Relaxed structures: In0.4375Ga0.5625As/In0.1875Al0.8125As0.75Sb0.25 on In0.875Al0.125As(001)

Each layer is strained to the substrate's lattice, and an alloy is one quasirandom cell.

Bulk In0.1875Al0.8125As0.75Sb0.25, strained in its (001) plane (13 Al, 12 As, 3 In and 4 Sb atoms), relaxed in r2SCAN+rVV10:
32
Lattice="8.5334 0 0 0 8.5334 0 0 0 11.3592" pbc="T T T"
Al 0.097 8.484 0.616
Al 4.167 8.496 0.638
Al 0.009 4.33 0.689
Al 4.258 4.316 0.707
As 2.12 4.378 2.009
As 6.415 4.395 2.034
As 2.118 8.416 2.02
Sb 6.412 8.433 2.055
In 2.054 2.135 3.406
Al 2.122 6.385 3.482
In 6.501 2.237 3.556
Al 6.408 6.305 3.613
As 0.04 6.376 4.917
As 4.224 6.375 4.9
As 0.073 2.142 5.12
Sb 4.218 2.139 5.105
Al 0.092 8.475 6.336
Al 0.108 4.313 6.355
Al 4.157 4.416 6.427
Al 4.171 8.369 6.404
As 2.113 4.398 7.787
As 2.115 8.403 7.784
Sb 6.413 8.509 7.849
Sb 6.414 4.289 7.85
In 2.135 2.149 9.209
Al 2.114 6.386 9.238
Al 6.396 2.133 9.409
Al 6.412 6.4 9.416
As 0.047 6.388 10.64
As 4.216 6.389 10.64
As 4.305 2.152 10.77
As 8.492 2.152 10.766

A superlattice of the two layers (19 Al, 42 As, 14 Ga, 15 In and 6 Sb atoms), relaxed in r2SCAN:
96
Lattice="8.5334 0 0 0 8.5334 0 0 0 33.9766" pbc="T T T"
In 0.007 4.331 0.726
In 8.509 8.454 0.683
Ga 4.257 4.411 0.774
Ga 4.282 8.371 0.78
As 2.203 8.393 2.142
As 6.302 4.307 2.175
As 2.228 4.393 2.157
As 6.322 8.486 2.209
In 2.183 2.132 3.536
Ga 6.34 2.151 3.508
Ga 2.165 6.386 3.577
Ga 6.369 6.377 3.562
As 8.527 6.314 4.841
As 8.415 2.223 4.881
As 4.274 6.4 4.935
As 4.38 2.125 5.014
Ga 4.3 4.294 6.29
Ga 8.489 4.292 6.273
Ga 4.311 8.498 6.306
In 8.493 8.515 6.306
As 2.247 0.009 7.648
As 2.141 4.26 7.558
As 6.381 4.365 7.677
As 6.288 8.434 7.768
In 2.193 6.377 9.138
Ga 6.344 6.379 9.141
In 2.206 2.16 9.152
In 6.343 2.154 9.159
As 8.425 6.403 10.463
As 0.007 2.131 10.577
As 4.382 6.382 10.674
As 4.276 2.149 10.79
In 8.484 4.302 12.032
In 8.497 8.499 12.044
Ga 4.319 4.297 12.081
Ga 4.31 8.504 12.068
As 2.225 4.375 13.385
As 2.232 8.432 13.424
As 6.307 0.015 13.548
As 6.312 4.261 13.556
In 2.169 2.163 14.828
Ga 2.184 6.379 14.805
Ga 6.358 2.139 14.923
Ga 6.356 6.407 14.856
As 0.018 6.392 16.1
As 4.252 6.391 16.223
As 8.464 2.155 16.278
As 4.33 2.159 16.367
Al 8.517 4.344 17.542
Al 0.074 8.475 17.464
Al 4.282 4.322 17.631
Al 4.185 8.498 17.557
As 2.103 4.388 18.871
As 6.431 4.402 18.944
As 2.098 8.412 18.881
Sb 6.429 8.427 18.961
In 2.05 2.139 20.271
In 6.513 2.236 20.448
Al 2.111 6.387 20.358
Al 6.418 6.306 20.516
As 0.046 6.378 21.811
As 4.219 6.375 21.781
As 0.084 2.144 22.005
Sb 4.215 2.14 21.978
Al 0.11 4.311 23.24
Al 0.095 8.48 23.221
Al 4.154 4.417 23.308
Al 4.169 8.369 23.286
Sb 6.415 4.288 24.733
As 2.112 4.399 24.668
As 2.113 8.404 24.664
Sb 6.415 8.511 24.732
In 2.131 2.15 26.085
Al 2.11 6.388 26.114
Al 6.402 2.133 26.295
Al 6.419 6.401 26.299
As 0.055 6.388 27.535
As 4.211 6.388 27.502
As 4.3 2.151 27.635
As 8.499 2.151 27.658
Al 0.019 4.328 28.947
Al 4.248 4.316 28.922
Al 0.106 8.484 28.878
Al 4.155 8.494 28.853
As 6.39 4.397 30.241
As 2.145 4.373 30.275
As 2.141 8.418 30.282
Sb 6.387 8.427 30.267
In 2.102 2.132 31.691
In 6.448 2.237 31.749
Al 6.37 6.3 31.818
Al 2.164 6.385 31.751
As 0.007 6.37 33.036
As 4.265 6.377 33.215
As 0.024 2.145 33.262
Sb 4.256 2.133 33.428
